Relaxed surfaces of Sr4GeP4 (P-43n)

Miller indices refer to the conventional cell with roughly a = 12.5 Å. A slab's termination, or an adsorbate's site, needn't be the most stable one. Unless it was free, the lattice is the bulk crystal's, which may come from another functional.

A (100) slab (8 Ge, 32 P and 32 Sr atoms), relaxed in r2SCAN with the first 34 atoms held:
72
Lattice="12.5344 0 0 0 12.5344 0 0 0 26.653" pbc="T T F"
P 1.467 1.852 10.886
P 4.91 4.91 10.909
P 7.624 7.624 10.909
P 11.067 10.682 10.886
P 11.2 4.415 11.019
P 1.334 8.119 11.019
Sr 1.814 5.063 11.213
Sr 10.721 7.471 11.213
Sr 10.874 1.204 11.366
P 7.734 1.334 11.404
Sr 8.084 4.45 11.369
Sr 4.45 8.084 11.369
P 4.8 11.2 11.404
Sr 1.661 11.331 11.366
Ge 6.267 0 12.686
P 4.933 1.467 13.967
Sr 1.817 1.817 14.002
Sr 5.063 4.606 14.006
Sr 7.471 7.928 14.006
Sr 10.717 10.717 14.002
P 7.601 11.067 13.967
Sr 11.331 4.453 14.159
Sr 1.204 8.081 14.159
P 1.852 4.933 14.352
P 10.682 7.601 14.352
P 11.178 1.357 14.463
P 8.119 4.8 14.485
P 4.415 7.734 14.485
P 1.357 11.178 14.463
Sr 8.081 1.661 14.616
Sr 4.453 10.874 14.616
Ge 0 0 15.819
Ge 3.134 6.267 15.819
Ge 9.401 6.267 15.819
Sr 1.709 1.217 7.804
P 4.713 1.384 7.777
Sr 4.5 4.382 7.783
Sr 8.035 8.152 7.783
P 7.822 11.15 7.777
Sr 10.826 11.318 7.804
Sr 10.728 5.012 7.973
Sr 1.807 7.522 7.973
P 1.332 4.443 8.105
P 11.202 8.091 8.105
Sr 7.749 1.635 8.242
P 11.082 1.853 8.214
P 7.638 4.926 8.172
P 4.897 7.609 8.172
P 1.453 10.681 8.214
Sr 4.785 10.899 8.242
Ge 6.267 6.267 9.54
Ge 0.008 3.126 9.55
Ge 12.527 9.409 9.55
Sr 4.587 1.82 10.758
Sr 7.947 10.714 10.758
Sr 4.45 1.683 16.96
Sr 8.084 10.851 16.96
P 1.338 1.37 17.198
P 4.431 4.835 17.175
P 8.103 7.7 17.175
P 11.196 11.164 17.198
P 10.688 4.908 17.272
P 1.847 7.626 17.272
Sr 1.22 4.491 17.408
Sr 11.314 8.044 17.408
Sr 10.674 1.747 17.599
Sr 7.485 4.575 17.57
Sr 5.049 7.959 17.57
Sr 1.861 10.787 17.599
P 7.535 1.394 17.764
P 5 11.14 17.764
Ge 6.267 0 19.183

A (110) slab (16 Ge, 64 P and 64 Sr atoms), relaxed in r2SCAN:
144
Lattice="12.5344 0 0 0 17.7263 0 0 0 33.1263" pbc="T T F"
P 11.028 4.239 7.391
P 4.983 11.192 7.846
Sr 0.698 6.35 7.932
P 11.276 15.385 7.929
Sr 8.761 2.478 8.046
Sr 2.129 11.186 8.184
Sr 8.428 15.284 8.189
Ge 9.655 5.772 8.317
P 3.32 5.976 8.885
Ge 6.849 11.004 9.027
Ge 0.69 15.493 8.998
Sr 10.446 8.835 9.663
P 1.419 17.472 9.74
Sr 4.382 17.643 9.674
P 2.006 4.4 9.77
P 7.519 9.018 9.755
P 7.918 12.909 9.818
P 1.667 13.588 9.806
P 7.67 0.003 9.873
P 8.29 4.565 9.881
P 1.05 8.951 9.919
Sr 4.507 8.716 10.058
Sr 11.089 13.123 10.121
Sr 4.8 13.336 10.072
Sr 5.211 4.407 10.269
Sr 10.948 17.51 10.318
Sr 11.514 4.335 10.495
Sr 1.843 2.069 11.754
Sr 1.916 6.43 11.946
Sr 8.017 6.848 11.862
P 4.936 1.849 11.968
P 11.101 6.932 12.046
Ge 12.387 8.89 12.041
P 4.657 11.176 12.015
P 4.947 15.772 11.962
Ge 6.336 17.674 12.005
P 10.976 10.761 12.101
P 11.014 15.249 12.139
Sr 8.104 2.56 12.191
Sr 1.716 11.418 12.206
Sr 7.732 10.869 12.328
Sr 8.054 15.018 12.257
Sr 1.547 15.611 12.336
P 11.151 2.117 12.412
P 4.936 6.553 12.419
P 1.234 8.843 13.938
P 7.578 17.701 13.964
Sr 4.87 13.312 14.118
P 1.393 4.026 14.237
Sr 4.335 9.181 14.176
Sr 11.133 13.111 14.195
Ge 12.508 2.125 14.329
Sr 10.644 17.286 14.281
Sr 4.561 3.992 14.408
P 7.683 4.763 14.36
Ge 6.207 6.645 14.391
P 1.323 0.218 14.454
Sr 10.838 4.817 14.459
P 7.52 8.578 14.52
P 7.907 13.131 14.64
P 1.64 13.381 14.588
Sr 4.381 17.656 14.589
Sr 10.576 8.862 14.658
Sr 1.586 6.533 16.067
P 11.043 2.118 16.219
Sr 7.894 2.269 16.164
P 4.725 6.641 16.232
Sr 1.043 10.791 16.445
P 4.234 11.254 16.487
Ge 2.95 13.246 16.528
P 4.242 15.243 16.536
Sr 7.325 15.703 16.478
P 10.502 11.254 16.639
Ge 9.218 13.246 16.598
P 10.509 15.243 16.59
Sr 1.058 15.703 16.648
Sr 7.31 10.791 16.681
P 4.776 2.118 16.907
P 10.992 6.641 16.895
Sr 1.627 2.269 16.962
Sr 7.853 6.533 17.059
Sr 4.309 8.862 18.469
P 1.639 13.131 18.486
P 7.907 13.381 18.539
Sr 10.648 17.656 18.538
P 1.253 8.578 18.607
P 7.59 0.218 18.673
Sr 10.828 3.992 18.719
Sr 4.571 4.817 18.667
Ge 12.474 6.645 18.735
Ge 6.241 2.125 18.797
P 1.416 4.763 18.767
Sr 4.377 17.286 18.845
P 7.66 4.026 18.889
Sr 4.866 13.111 18.931
Sr 10.602 9.181 18.95
Sr 11.137 13.312 19.008
P 7.502 8.843 19.188
P 1.311 17.701 19.162
P 4.884 2.117 20.715
P 11.203 6.553 20.707
Sr 1.465 10.869 20.798
Sr 7.814 15.611 20.79
Sr 1.837 2.56 20.935
Sr 7.983 11.418 20.921
Sr 1.787 15.018 20.869
P 4.709 10.761 21.025
P 4.747 15.249 20.987
P 4.834 6.932 21.081
Ge 6.12 8.89 21.086
P 10.924 11.176 21.111
Ge 0.069 17.674 21.122
P 11.203 1.849 21.159
Sr 8.183 6.43 21.181
P 11.214 15.772 21.164
Sr 1.75 6.848 21.265
Sr 8.11 2.069 21.373
Sr 5.247 4.335 22.631
Sr 4.681 17.51 22.808
Sr 11.478 4.407 22.857
Sr 4.822 13.123 23.005
Sr 10.775 8.716 23.068
Sr 11.067 13.336 23.054
P 2.023 4.565 23.245
P 7.318 8.951 23.207
P 1.403 0.003 23.253
P 1.651 12.909 23.308
P 7.934 13.588 23.32
P 8.273 4.4 23.357
P 1.252 9.018 23.371
P 7.686 17.472 23.386
Sr 4.179 8.835 23.463
Sr 10.65 17.643 23.452
Ge 0.581 11.004 24.099
Ge 6.957 15.493 24.129
P 9.587 5.976 24.241
Ge 3.388 5.772 24.809
Sr 8.396 11.186 24.942
Sr 2.161 15.284 24.937
Sr 2.494 2.478 25.08
Sr 6.965 6.35 25.195
P 5.008 15.385 25.197
P 11.25 11.192 25.281
P 4.76 4.239 25.735

A (210) slab (16 Ge, 64 P and 64 Sr atoms), relaxed in r2SCAN with the first 51 atoms held:
144
Lattice="12.5344 0 0 0 28.0277 0 0 0 26.3455" pbc="T T F"
Sr 4.606 0.266 11.145
P 11.178 7.426 11.11
P 4.415 21.469 11.218
Sr 7.471 21.984 11.177
P 7.734 1.06 11.284
Sr 1.817 8.043 11.315
Sr 10.874 1.084 11.418
Sr 8.081 7.425 11.45
Sr 1.204 21.916 11.382
P 7.624 14.621 11.485
Sr 10.721 14.961 11.486
Ge 6.267 2.803 11.904
P 11.067 26.006 12.245
Sr 7.928 26.14 12.222
P 1.357 4.999 12.323
P 11.2 11.873 12.305
P 1.852 18.904 12.352
P 8.119 19.082 12.411
Sr 4.453 5.271 12.527
Sr 8.084 11.576 12.493
P 7.601 4.605 12.643
P 4.91 12.194 12.699
Sr 5.063 18.74 12.799
Sr 10.717 4.793 12.94
Sr 11.331 18.945 12.868
P 4.8 25.774 12.941
Sr 1.814 11.99 12.971
Sr 1.661 25.867 13.04
Ge 6.267 14.014 13.306
Sr 1.661 2.161 13.571
Sr 1.814 16.038 13.64
P 4.8 2.253 13.67
Sr 11.331 9.083 13.743
Sr 10.717 23.235 13.671
Sr 5.063 9.288 13.812
P 4.91 15.834 13.912
P 7.601 23.423 13.968
Sr 8.084 16.452 14.118
Sr 4.453 22.756 14.085
P 8.119 8.945 14.2
P 1.852 9.124 14.259
P 11.2 16.154 14.306
P 1.357 23.029 14.288
Sr 7.928 1.888 14.389
P 11.067 2.022 14.366
Ge 6.267 25.225 14.707
Sr 10.721 13.067 15.125
P 7.624 13.407 15.126
Sr 1.204 6.112 15.229
Sr 8.081 20.603 15.161
Sr 10.874 26.944 15.193
Ge 6.099 24.864 7.678
Sr 1.963 13.135 8.143
Sr 10.794 6.293 8.226
Sr 1.84 26.918 8.16
P 7.587 6.522 8.276
P 4.953 13.32 8.252
Sr 5.113 20.333 8.348
P 4.897 26.755 8.257
Sr 11.399 20.156 8.366
Sr 4.48 5.929 8.625
P 8.16 20.169 8.645
P 1.335 6.096 8.657
Sr 7.871 13.062 8.745
P 11.205 13.151 8.685
P 1.875 20.246 8.666
P 11.184 27.219 8.656
Sr 7.968 27.467 8.677
Ge 6.598 8.395 9.057
P 7.543 24.652 9.543
Sr 10.591 24.281 9.555
Sr 1.719 3.161 9.75
Sr 8.046 3.83 9.686
P 7.858 10.156 9.68
Sr 11.008 10.211 9.654
Sr 1.203 17.305 9.734
P 11.11 3.807 9.915
Sr 4.647 10.949 9.928
Sr 7.497 17.315 9.854
P 4.469 17.805 9.851
P 4.934 3.305 10.018
P 1.494 10.821 10.023
P 10.705 17.751 10.014
P 1.27 24.704 10.035
Sr 4.334 24.384 10.284
Ge 0.028 5.59 10.516
Ge 0.019 12.646 10.486
Ge 3.105 19.594 10.51
Ge 9.384 19.638 10.525
Ge 12.467 26.593 10.482
P 4.983 7.936 10.783
Sr 4.483 14.82 10.782
P 1.478 0.344 10.995
P 1.358 14.521 10.995
P 10.706 21.561 11.06
P 4.449 6.595 15.373
P 7.784 26.936 15.369
Sr 7.447 5.959 15.545
Sr 1.798 19.91 15.504
Sr 4.718 27.795 15.526
P 10.658 6.387 15.609
P 1.353 13.491 15.623
P 11.169 20.575 15.611
P 1.551 27.714 15.626
Sr 4.481 13.209 15.82
P 4.976 20.082 15.875
Ge 12.505 1.441 16.149
Ge 3.11 8.438 16.095
Ge 9.366 8.353 16.083
Ge 0.011 15.358 16.135
Ge 0.032 22.439 16.104
Sr 4.324 3.759 16.323
P 1.253 3.369 16.58
P 10.702 10.234 16.607
P 1.489 17.157 16.644
P 4.927 24.731 16.592
Sr 7.508 10.711 16.737
Sr 4.651 17.044 16.699
P 11.111 24.223 16.7
P 4.452 10.249 16.754
Sr 1.189 10.709 16.883
Sr 8.052 24.179 16.916
Sr 1.706 24.881 16.86
Sr 10.982 17.775 16.987
P 7.843 17.861 16.96
Sr 10.465 3.619 17.071
P 7.17 3.071 17.189
Ge 6.611 19.641 17.556
P 1.885 7.765 17.939
P 11.187 14.835 17.926
Sr 7.859 14.936 17.872
Sr 8.194 0.453 18.049
P 11.316 0.793 18.01
P 5.5 1.632 17.953
P 8.142 7.835 17.98
P 1.347 21.962 17.982
Sr 4.484 22.122 18.006
Sr 11.392 7.823 18.244
Sr 2.168 1.209 18.279
Sr 5.103 7.781 18.265
P 4.949 14.673 18.371
P 7.578 21.504 18.373
Sr 10.81 21.747 18.421
Sr 1.964 14.833 18.485

A (211) slab (16 Ge, 64 P and 64 Sr atoms), relaxed in r2SCAN with the first 64 atoms held:
144
Lattice="17.7263 0 0 0 21.7102 0 0 0 26.5175" pbc="T T F"
Ge 8.863 0 11.245
P 8.863 2.35 11.245
P 4.065 2.626 11.185
Ge 13.295 5.428 11.245
Sr 8.863 7.708 11.245
Sr 4.863 8.02 11.215
Ge 8.863 10.855 11.245
P 8.863 13.205 11.245
P 13.661 13.481 11.185
Ge 4.432 16.283 11.245
Sr 8.863 18.563 11.245
Sr 12.863 18.875 11.215
P 13.389 3.071 11.342
P 4.338 13.926 11.342
Sr 13.186 8.548 11.402
Sr 4.54 19.403 11.402
P 15.275 6.244 12.237
P 2.451 17.099 12.237
P 11.314 6.091 12.345
P 6.412 16.946 12.345
P 2.179 6.689 12.394
P 15.548 17.544 12.394
Sr 15.701 1.311 12.539
Ge 2.216 9.046 12.524
Sr 2.026 12.166 12.539
Ge 15.511 19.901 12.524
Sr 6.294 1.049 12.728
Sr 11.433 1.049 12.728
Sr 6.294 11.904 12.728
Sr 11.433 11.904 12.728
P 6.685 6.091 12.817
P 11.042 16.946 12.817
Sr 2.026 0.783 12.912
Sr 15.701 11.639 12.912
Sr 0 4.667 13.395
Sr 0 15.522 13.395
P 8.863 10.072 13.46
P 8.863 20.927 13.46
Sr 9.186 4.225 13.712
Sr 4 4.536 13.679
P 0.272 9.709 13.689
P 4.065 9.923 13.7
Sr 8.54 15.08 13.712
Sr 13.726 15.391 13.679
P 17.454 20.564 13.689
P 13.661 20.778 13.7
Sr 13.403 4.536 14.239
P 13.389 9.923 14.172
Sr 4.323 15.391 14.239
P 4.338 20.778 14.172
Sr 10.838 8.02 14.724
Sr 6.888 18.875 14.724
Sr 15.752 7.843 14.849
Sr 1.975 18.698 14.849
Sr 6.565 8.548 14.91
Sr 11.161 19.403 14.91
P 6.516 3.071 15.115
Ge 6.647 5.428 15.083
P 11.21 13.926 15.115
Ge 11.079 16.283 15.083
P 1.919 2.835 15.254
P 15.808 2.835 15.254
P 1.919 13.69 15.254
P 15.808 13.69 15.254
P 2.356 2.487 7.785
P 15.37 13.342 7.785
Sr 4.775 0.587 8.684
Sr 17.661 0.555 8.659
Sr 0.066 11.41 8.659
Sr 12.951 11.442 8.684
P 13.218 6.013 9.027
P 4.508 16.868 9.027
Sr 13.15 0.666 9.457
Sr 4.576 11.521 9.457
Sr 15.621 4.415 9.728
Sr 2.106 15.271 9.728
Sr 2.317 4.789 9.829
Sr 15.409 15.644 9.829
Sr 10.932 4.186 9.917
Sr 6.794 15.041 9.917
Ge 2.262 1.805 9.957
P 15.414 10.307 10.037
Ge 15.465 12.66 9.957
P 2.313 21.162 10.037
P 2.247 9.768 10.198
P 6.895 9.972 10.211
P 10.794 10.058 10.224
P 15.479 20.623 10.198
P 10.831 20.827 10.211
P 6.932 20.913 10.224
Sr 6.596 4.06 10.577
Sr 11.131 14.916 10.577
P 0.229 2.74 10.868
P 17.498 13.595 10.868
Sr 17.298 8.255 11.138
Sr 0.428 19.11 11.138
P 11.242 2.697 15.084
P 6.485 13.552 15.084
Sr 2.333 7.781 15.326
Sr 15.393 18.636 15.326
Sr 8.81 1.023 16.102
Sr 8.916 11.878 16.102
P 0.078 6.035 16.216
P 8.574 6.305 16.192
P 17.648 16.89 16.216
P 9.153 17.16 16.192
Ge 17.669 3.693 16.337
P 4.77 6.156 16.296
Ge 0.057 14.548 16.337
P 12.956 17.012 16.296
Sr 4.361 1.079 16.366
Sr 13.383 1.072 16.352
P 13.176 6.549 16.424
Sr 4.343 11.928 16.352
Sr 13.365 11.934 16.366
P 4.551 17.404 16.424
Sr 0.275 0.653 16.648
Sr 17.452 11.509 16.648
Ge 13.223 8.832 16.682
Ge 4.504 19.687 16.682
P 15.218 9.724 17.305
P 11.234 9.887 17.252
P 2.509 20.579 17.305
P 6.492 20.742 17.252
Sr 11.026 4.545 17.443
Sr 6.7 15.4 17.443
P 6.636 10.272 17.591
P 11.09 21.127 17.591
Sr 2.367 4.716 17.69
Sr 15.359 15.571 17.69
Sr 7.038 4.259 17.873
Sr 10.688 15.114 17.873
Sr 15.16 4.557 18.006
Sr 2.567 15.413 18.006
Sr 8.89 8.588 18.36
Sr 8.836 19.443 18.36
P 0.056 3.022 18.519
P 17.671 13.877 18.519
Ge 11.051 1.497 18.602
Ge 6.675 12.352 18.602
P 9.084 2.542 18.824
P 8.642 13.398 18.824
P 12.952 2.625 18.87
P 4.774 13.48 18.87
